Relaxed crystal structures

In7GaO12 (R-3), relaxed in r2SCAN:
{"group": "R-3", "cell": {"a": 9.106, "c": 10.586}, "sites": [["In", "18f", 0.0393, 0.2636, 0.2038], ["Ga", "3a", 0, 0, 0], ["In", "3b", 0, 0, 0.5], ["O", "18f", 0.0243, 0.2181, 0.4011], ["O", "18f", 0.0272, 0.1836, 0.8822]]}

In15GaO24 (R-3), relaxed in r2SCAN:
{"group": "R-3", "cell": {"a": 14.268, "c": 8.774}, "sites": [["Ga", "3a", 0, 0, 0], ["In", "9e", 0.5, 0, 0], ["In", "18f", 0.7768, 0.0132, 0.9791], ["In", "18f", 0.1054, 0.1767, 0.6469], ["O", "18f", 0.9259, 0.0689, 0.1157], ["O", "18f", 0.1682, 0.6031, 0.0598], ["O", "18f", 0.5183, 0.9897, 0.7532], ["O", "18f", 0.3941, 0.3316, 0.0717]]}
